Relaxed structures: amorphous Ag23As23S54

A learned potential made each cell by melting and quenching, and DFT then relaxed it at 0 K.

A cell of the glass, with its volume free (Ag23As23S54), relaxed in r2SCAN+rVV10:
100
Lattice="13.0164 0 0 0 13.0164 0 0 0 13.0164" pbc="T T T"
As 0.404 12.048 0.004
As 4.834 9.448 0.185
S 1.816 7.962 0.388
Ag 7.238 1.278 0.556
S 6.176 11.317 0.638
Ag 7.776 7.108 0.833
As 0.945 4.655 0.917
As 11.511 7.342 1.015
As 9.38 10.567 1.214
S 9.298 12.842 1.328
S 3.527 3.382 1.915
S 10.751 2.615 2.197
As 8.286 4.364 2.205
Ag 2.966 10.353 2.249
S 4.778 8.563 2.282
S 11.346 10.158 2.273
S 5.55 12.18 2.324
S 6.542 5.731 2.428
As 2.773 1.284 2.626
As 11.047 0.459 2.729
S 0.696 5.862 2.755
Ag 2.902 7.108 3.028
S 7.263 2.53 3.055
S 7.977 10.007 3.075
S 1.372 11.674 3.5
S 0.99 2.147 3.63
Ag 11.63 4.568 3.703
S 7.198 11.709 3.74
S 10.326 6.984 3.943
Ag 7.865 7.201 3.975
Ag 5.39 3.766 4.118
As 11.029 9.029 4.34
S 4.268 1.259 4.431
S 0.251 8.526 4.418
Ag 4.875 9.908 4.459
Ag 1.805 4.248 4.636
S 10.275 0.49 4.86
S 3.885 5.528 4.985
As 1.449 10.3 5.209
Ag 8.208 1.995 5.279
Ag 12.862 0.685 5.369
S 6.407 8.141 5.771
Ag 9.048 11.641 5.922
As 2.96 0.28 6.042
S 12.156 3.409 5.969
S 4.719 11.727 6.212
S 8.849 4.415 6.276
S 12.937 11.411 6.606
S 12.314 6.842 6.795
As 7.758 9.586 6.819
Ag 5.739 2.312 6.86
As 4.211 6.252 7.1
S 7.407 0.515 7.192
Ag 1.291 3.11 7.24
Ag 11.17 9.885 7.231
As 10.679 3.728 7.552
S 3.351 1.726 7.679
As 1.317 7.454 7.687
As 7.664 5.709 7.833
S 9.333 8.465 7.918
As 4.309 10.153 7.88
S 5.634 4.594 7.951
S 2.284 5.418 8.107
S 11.331 5.894 8.316
Ag 1.386 11.696 8.495
S 6.48 10.086 8.626
S 10.497 12.959 8.554
As 8.682 1.395 8.818
S 3.598 11.505 9.507
S 0.324 2.121 9.593
S 8.578 4.939 9.822
S 0.651 7.908 9.783
S 4.041 7.803 10.008
Ag 11.695 9.297 10.035
Ag 9.533 7.343 10.283
As 6.144 7.505 10.332
Ag 5.259 0.068 10.373
S 11.912 3.155 10.545
Ag 12.571 5.707 10.556
S 7.664 0.681 10.699
Ag 7.548 11.171 10.694
S 13.002 11.934 10.739
As 10.797 12.725 10.804
Ag 2.38 9.598 10.9
As 2.066 1.398 11.084
S 10.004 10.685 11.126
S 2.893 3.48 11.287
As 6.884 4.069 11.263
S 5.95 5.954 12.027
S 6.796 9.029 11.999
S 2.227 6.131 12.635
S 9.787 7.804 12.712
S 4.797 0.965 12.773
S 12.986 8.599 12.75
Ag 11.569 2.471 12.909
As 4.543 3.116 12.866
S 8.405 3.542 12.9
S 2.454 11.286 12.857
S 0.881 1.328 13.013
S 11.918 5.331 12.957

A cell of the glass, with its volume free (Ag23As23S54), relaxed in r2SCAN+rVV10:
100
Lattice="13.153 0 0 0 13.153 0 0 0 13.153" pbc="T T T"
S 8.827 0.318 0.163
Ag 10.077 6.486 0.274
Ag 7.006 6.747 0.265
S 2.062 6.956 0.301
S 8.25 4.621 0.414
S 12.195 12.882 0.797
S 6.732 8.991 1.342
As 2.903 12.361 1.367
As 3.934 3.966 1.527
As 4.447 9.455 1.622
Ag 0.88 2.147 1.733
S 11.944 5.614 1.657
S 9.66 10.86 1.905
S 4.849 5.978 1.995
S 5.446 2.407 2.221
As 10.933 3.733 2.247
As 8.083 12.487 2.173
S 1.478 10.801 2.287
S 4.809 11.526 2.381
S 12.215 8.618 2.787
S 2.517 0.734 3.023
Ag 11.63 0.613 3.121
As 8.036 8.494 3.187
S 9.099 0.959 3.334
Ag 11.593 10.919 3.491
S 12.605 3.033 3.632
As 3.312 6.625 3.55
S 9.29 4.622 3.743
Ag 7.274 3.09 3.842
As 1.901 11.907 4.232
S 3.103 4.667 4.526
S 6.705 7.085 4.502
As 13.022 7.671 4.49
S 7.83 10.314 4.46
S 4.881 8.003 4.714
Ag 0.558 5.041 4.807
S 12.965 12.388 4.894
S 6.169 12.907 5.135
S 1.524 9.134 5.509
Ag 8.386 0.694 5.668
As 10.47 4.415 5.697
Ag 9.861 9.989 5.773
Ag 5.831 10.478 5.975
Ag 12.465 1.333 6.242
S 6.13 2.924 6.187
As 4.813 1.092 6.259
S 11.616 8.324 6.271
S 10.154 2.288 6.457
Ag 4.398 4.757 6.698
Ag 7.852 7.742 6.769
As 13.11 9.944 6.968
S 9.014 5.392 7.089
S 1.2 6.306 7.222
S 10.536 12.102 7.301
Ag 3.277 7.685 7.457
S 2.25 12 7.488
S 5.687 6.663 7.798
S 8.766 12.851 7.922
S 1.411 0.678 7.979
S 4.61 9.851 8.003
Ag 7.628 3.45 8.143
S 12.83 3.269 8.174
S 5.335 0.39 8.44
S 9.062 9.197 8.431
As 1.197 4.688 8.626
Ag 10.49 4.236 8.715
As 7.492 10.801 8.725
Ag 12.335 13.075 8.83
S 3.21 3.912 8.898
As 3.917 11.727 8.984
S 0.347 8.999 9.07
As 5.66 6.051 9.905
Ag 4.039 1.937 10.129
As 8.869 7.442 10.178
S 12.813 10.576 10.215
Ag 1.322 1.061 10.456
S 7.23 2.74 10.483
S 3.634 7.09 10.466
Ag 8.545 0.638 10.577
S 0.51 5.862 10.604
S 7.915 11.228 10.836
S 11.069 0.375 10.885
S 6.754 7.828 10.921
S 10.522 3.818 11.087
As 2.624 9.591 11.236
As 8.452 4.537 11.334
S 1.226 11.529 11.255
Ag 5.985 12.399 11.54
Ag 12.194 7.825 11.632
As 2.476 5.552 11.66
S 9.864 8.424 11.9
S 4.424 0.855 12.347
S 0.581 2.383 12.411
Ag 12.382 4.819 12.527
S 4.356 10.193 12.532
S 4.945 4.111 12.607
As 11.599 1.637 12.681
S 1.135 8.632 12.789
As 10.405 11.816 13.005
As 6.107 2.212 13.066

A cell of the glass, with its volume free (Ag23As23S54), relaxed in r2SCAN+rVV10:
100
Lattice="13.1545 0 0 0 13.1545 0 0 0 13.1545" pbc="T T T"
S 8.512 3.081 0.043
Ag 6.266 11.176 0.019
As 6.518 5.751 0.236
As 3.798 0.518 0.562
Ag 13.127 0.513 0.576
S 4.399 5.862 0.663
As 9.223 7.927 1.329
S 7.223 0.004 1.382
S 7.162 3.806 1.395
S 6.973 7.614 1.561
As 4.211 10.363 1.712
Ag 8.895 11.275 1.733
S 9.839 5.802 1.815
Ag 1.334 5.897 1.82
S 2.608 11.98 1.778
S 2.662 8.647 1.852
S 11.152 12.981 1.897
S 12.739 7.836 2.046
As 10.5 1.902 2.306
S 12.458 3.282 2.389
As 0.764 9.754 2.458
S 3.999 1.376 2.778
As 4.608 3.542 2.927
S 9.527 9.258 3.13
Ag 11.629 5.567 3.442
As 1.073 2.409 3.53
S 2.312 4.313 3.458
S 4.936 10.589 3.79
Ag 5.858 13.123 3.779
Ag 7.355 9.996 3.955
S 7.069 5.689 4.087
S 9.865 1.613 4.496
S 12.933 12.869 4.486
S 5.888 2.688 4.64
As 5.181 7.066 4.616
S 0.727 9.626 4.766
As 10.699 12.65 4.863
Ag 8.635 7.611 5.135
Ag 2.875 10.829 5.168
As 1.638 7.564 5.294
S 7.632 12.265 5.345
S 12.982 6.116 5.387
S 7.016 4.243 5.502
S 0.461 2.806 5.749
S 2.769 0.288 5.813
Ag 11.165 3.358 5.798
S 4.035 5.693 5.919
S 6.238 8.357 6.162
S 10.807 8.645 6.165
As 0.573 0.615 6.408
S 9.993 5.392 6.509
As 11.65 6.785 7.138
As 6.413 11.639 7.103
S 10.898 12.971 7.164
Ag 12.578 9.909 7.394
S 1.582 7.995 7.457
As 8.834 0.58 7.664
Ag 4.17 7.845 7.697
S 3.559 10.745 7.743
S 5.49 0.483 7.804
Ag 9.527 9.96 7.766
Ag 7.022 6.837 7.927
As 3.351 13.028 8.02
Ag 4.868 4.96 8.115
S 2.56 3.651 8.523
Ag 9.874 3.862 8.47
S 8.097 11.772 8.661
S 7.295 4.611 8.923
S 1.053 4.96 8.911
S 0.407 11.542 8.926
S 12.706 1.98 9.138
As 2.041 10.116 9.362
S 9.348 1.697 9.604
S 7.176 8.693 9.82
Ag 12.178 7.284 9.87
S 10.575 9.158 9.976
S 3.984 7.273 10.134
Ag 5.695 3.349 10.223
S 3.247 2.993 10.331
S 11.268 5.011 10.435
As 11.332 0.798 10.459
As 13.091 3.665 10.712
Ag 11.692 11.36 10.727
S 5.058 10.728 10.917
S 3.125 11.46 10.995
Ag 8.143 4.525 11.207
As 5.463 8.355 11.309
As 8.902 8.676 11.428
Ag 3.503 5.089 11.647
S 0.834 7.654 11.815
S 5.659 1.531 11.871
S 11.525 2.082 12.217
S 8.648 10.684 12.279
As 7.674 0.912 12.508
S 1.051 5.731 12.486
Ag 10.649 5.383 12.741
Ag 1.457 11.151 12.764
S 2.033 1.551 12.991
As 12.08 8.294 12.981
S 12.294 10.512 13.055

A cell of the glass, with its volume free (Ag23As23S54), relaxed in r2SCAN+rVV10:
100
Lattice="13.0235 0 0 0 13.0235 0 0 0 13.0235" pbc="T T T"
S 7.576 9.581 0.035
S 9.422 2.642 0.329
S 4.808 6.645 0.823
S 10.528 12.516 0.87
S 7.096 13.02 1.249
S 0.866 2.381 1.284
As 8.171 7.653 1.281
Ag 2.611 7.932 1.255
S 1.875 12.258 1.343
S 12.475 3.806 1.411
As 8.134 4.083 1.637
S 4.803 10.621 1.569
S 0.364 5.625 1.837
As 7.036 10.821 1.941
S 6.492 2.912 2.406
Ag 4.802 4.738 2.382
S 9.751 8.525 2.572
Ag 11.126 6.438 2.755
S 0.43 9.77 2.96
As 3.339 11.775 3.046
S 3.952 0.843 3.379
S 9.664 4.311 3.397
S 11.884 10.911 3.493
As 10.54 2.186 3.648
S 2.455 7.434 3.641
Ag 7.403 0.9 3.681
Ag 1.534 1.575 3.709
S 2.923 4.021 3.853
As 1.301 5.479 4.058
S 12.581 12.681 4.339
S 7.148 5.701 4.571
S 12.421 2.937 4.738
As 5.839 8.942 4.684
S 5.34 6.617 4.766
Ag 9.175 7.556 4.792
S 6.512 11.838 4.838
S 12.269 7.639 5.034
As 1.153 8.836 4.959
S 9.2 1.541 5.359
Ag 5.166 0.877 5.654
S 4.133 9.679 5.953
Ag 3.688 4.864 6.218
As 8.114 11.006 6.156
Ag 0.981 11.969 6.2
Ag 10.631 12.697 6.151
S 7.465 8.803 6.271
As 7.481 4.247 6.399
S 10.154 5.914 6.541
S 5.513 3.185 6.558
As 11.761 3.149 6.928
S 3.117 12.907 7.04
S 2.411 6.862 7.094
As 2.33 2 7.21
As 12.085 6.787 7.158
S 0.261 4.767 7.267
As 4.192 8.086 7.613
S 0.03 1.458 7.831
S 0.163 10.253 7.876
Ag 8.769 0.818 8.045
S 7.04 11.904 7.999
S 6.932 5.699 8.086
As 11.115 11.033 8.076
S 9.867 9.292 8.513
Ag 2.375 4.95 8.933
Ag 9.266 6.01 8.933
S 3.173 2.532 9.136
S 3.231 9.574 9.149
Ag 4.186 12.214 9.088
As 5.842 3.947 9.241
S 7.499 2.443 9.591
S 6.577 8.793 9.58
Ag 1.076 11.727 9.638
As 7.499 10.796 10.022
S 10.445 0.87 10.054
S 11.021 4.778 10.146
S 0.043 7.426 10.149
Ag 12.407 2.472 10.166
S 11.248 12.045 10.2
S 3.685 6.726 10.487
Ag 10.374 8.243 10.769
Ag 5.78 1.296 10.988
Ag 7.662 7.208 11.015
As 4.341 8.921 11.028
S 5.666 11.761 10.983
S 0.95 4.223 11.08
Ag 8.994 3.837 11.162
S 1.387 0.397 11.301
As 0.363 9.411 11.304
S 6.413 4.812 11.44
As 12.439 5.799 11.633
As 4.322 5.359 12.148
S 2.342 9.395 12.398
As 3.163 12.72 12.538
Ag 2.576 3.351 12.655
S 9.378 6.665 12.668
Ag 9.966 10.375 12.678
As 8.853 0.418 12.823
Ag 12.556 0.417 12.926
S 4.257 1.624 12.929
S 12.065 9.121 12.996

A cell of the glass, with its volume free (Ag23As23S54), relaxed in r2SCAN+rVV10:
100
Lattice="13.0626 0 0 0 13.0626 0 0 0 13.0626" pbc="T T T"
Ag 4.076 9.015 0.012
As 7.438 9.463 0.116
S 2.887 12.837 0.121
S 9.715 9.682 0.297
Ag 7.118 5.621 0.417
S 12.765 7.448 0.724
S 6.952 11.639 0.745
Ag 0.696 1.893 0.888
As 0.992 5.722 1.33
Ag 4.552 1.563 1.697
Ag 11.357 3.511 1.696
As 7.472 2.375 1.94
As 11.698 12.122 2.043
Ag 1.818 11.834 2.084
S 4.04 10.232 2.178
S 6.346 4.283 2.338
Ag 5.004 7.411 2.322
S 7.192 8.703 2.258
Ag 0.932 9.009 2.309
S 2.515 2.767 2.51
S 2.545 6.924 2.56
As 6.081 10.814 2.721
S 12.326 1.092 2.798
S 6.382 0.827 3.149
S 12.776 5.047 3.135
Ag 3.945 4.87 3.229
S 9.347 2.758 3.273
S 9.609 12.032 3.275
S 12.96 10.903 3.394
As 11.388 6.841 3.8
As 8.599 4.851 4.057
S 3.064 12.903 4.23
S 9.701 10.35 4.482
As 2.316 1.967 4.582
S 7.232 7.232 4.904
Ag 9.498 0.878 5.015
Ag 1.808 7.759 4.97
S 4.403 2.832 5.172
Ag 12.416 0.76 5.294
S 10.502 5.43 5.313
As 5.135 6.526 5.336
S 12.5 8.007 5.402
S 4.107 8.45 5.517
As 7.579 10.7 5.54
Ag 6.073 1.105 5.654
Ag 11.841 10.761 5.881
As 2.452 11.416 5.916
S 7.719 4.03 5.97
S 2.112 4.95 5.993
S 7.819 12.683 6.486
As 0.485 3.562 6.818
S 0.647 12.292 6.902
S 10.729 1.824 6.978
As 7.901 6.123 6.966
As 3.711 3.662 7.244
S 7.795 9.32 7.265
S 4.244 11.61 7.345
Ag 12.107 6.823 7.524
S 5.722 6.128 7.615
S 2.11 2.157 7.775
Ag 5.27 9.183 7.803
S 5.634 1.776 8.066
S 10.592 11.482 8.18
S 12.961 4.759 8.595
As 10.011 0.577 8.686
S 0.714 8.656 8.902
As 4.48 0.083 9.101
Ag 10.76 3.755 9.147
As 2.131 6.903 9.087
Ag 12.997 11.404 9.187
S 8.567 4.873 9.322
Ag 8.896 10.117 9.299
Ag 6.555 3.46 9.576
S 10.805 7.594 9.69
S 11.874 1.296 9.817
S 3.952 8.195 9.81
S 6.138 11.936 9.995
S 3.962 4.572 10.181
S 7.506 8.25 10.18
Ag 7.713 0.767 10.534
As 5.324 6.487 10.535
As 9.045 6.718 10.562
S 2.291 10.956 10.727
S 1.335 6.383 11.203
As 0.04 8.27 11.294
Ag 12.639 4.466 11.383
S 1.771 12.8 11.449
As 9.982 10.969 11.559
S 12.126 11.07 11.578
S 1.585 2.793 11.81
S 6.819 2.786 11.964
As 11.548 1.117 12.098
S 1.771 9.648 12.244
Ag 5.032 11.941 12.245
S 9.475 0.062 12.26
S 4.949 2.058 12.307
As 3.402 3.934 12.31
S 10.717 3.193 12.376
S 9.286 6.17 12.61
S 4.985 6.756 12.708

A cell of the glass, with its volume free (Ag23As23S54), relaxed in r2SCAN+rVV10:
100
Lattice="13.0664 0 0 0 13.0664 0 0 0 13.0664" pbc="T T T"
S 9.825 4.963 0.041
As 9.65 7.132 0.042
Ag 12.163 4.477 0.138
S 6.492 8.726 0.099
S 12.41 0.616 0.164
S 3.148 10.263 0.388
As 4.344 12.091 0.356
As 7.151 3.392 0.474
S 2.553 0.402 0.733
S 3.936 6.679 1.15
S 0.312 7.647 1.146
S 1.064 3.582 1.196
S 5.363 2.345 1.25
As 8.006 11.454 1.611
S 8.932 2.651 1.871
Ag 11.026 8.636 1.944
Ag 2.465 8.404 2.27
Ag 4.559 4.585 2.364
S 5.632 11.803 2.525
Ag 12.914 1.497 2.635
S 8.705 9.728 2.626
S 0.077 10.783 2.839
As 0.807 4.971 2.932
S 10.723 0.021 3.085
S 6.94 5.214 3.139
S 7.801 1.682 3.29
As 4.414 10.023 3.456
As 10.363 5.287 3.56
As 3.147 1.972 3.744
S 12.146 3.814 3.981
S 5.902 8.404 4.038
S 11.206 7.274 4.127
S 2.613 4.24 4.179
As 11.416 11.206 4.152
Ag 1.766 11.491 4.548
S 1.365 0.938 4.623
As 9.438 0.983 4.736
S 2.025 7.614 4.725
As 7.102 3.97 4.879
Ag 5.804 12.931 5.112
Ag 9.085 10.206 5.222
S 4.758 2.095 5.267
S 4.035 11.03 5.367
S 9.383 4.605 5.53
As 0.834 9.203 5.569
Ag 4.23 7.068 5.792
S 6.8 9.129 5.776
S 8.187 12.567 5.76
As 7.98 7.042 5.919
S 12.24 11.918 6.249
Ag 10.731 2.628 6.297
Ag 1.774 5.47 6.308
Ag 11.273 8.357 6.352
S 6.233 5.754 6.529
Ag 1.558 1.094 7.189
S 12.476 5.671 7.214
S 11.006 10.654 7.275
S 1.657 9.504 7.713
Ag 4.221 2.236 7.765
S 12.483 2.046 7.863
S 9.124 7.334 7.925
S 3.299 4.548 8.127
S 3.203 8.225 8.073
S 3.442 12.938 8.102
As 4.955 9.798 8.237
S 8.638 2.28 8.31
S 7.734 10.611 8.356
Ag 9.05 12.822 8.45
As 12.82 4.045 8.702
Ag 0.156 7.377 8.744
Ag 5.304 5.736 9.041
As 6.593 2.607 9.078
Ag 9.13 5.218 9.535
S 5.894 8.099 9.48
As 8.11 8.776 9.517
As 1.933 4.609 9.88
S 4.409 10.674 10.304
Ag 6.864 11.845 10.335
S 10.878 12.704 10.311
As 3.292 12.767 10.311
S 11.379 4.209 10.361
S 6.893 4.4 10.363
Ag 9.953 2.066 10.594
S 1.156 12.187 10.64
S 2.205 2.647 10.828
S 0.756 8.549 10.837
As 11.672 9.448 10.779
S 6.407 1.119 10.916
S 10.716 7.385 11.071
Ag 12.805 2.239 11.385
Ag 3.621 8.622 11.505
S 7.946 1.564 12.199
As 0.665 6.665 12.347
S 7.448 7.127 12.346
S 3.148 6.367 12.351
As 10.555 12.431 12.444
S 7.416 10.484 12.577
S 11.457 10.295 12.852
Ag 3.399 3.112 12.996
As 1.019 11.958 12.973
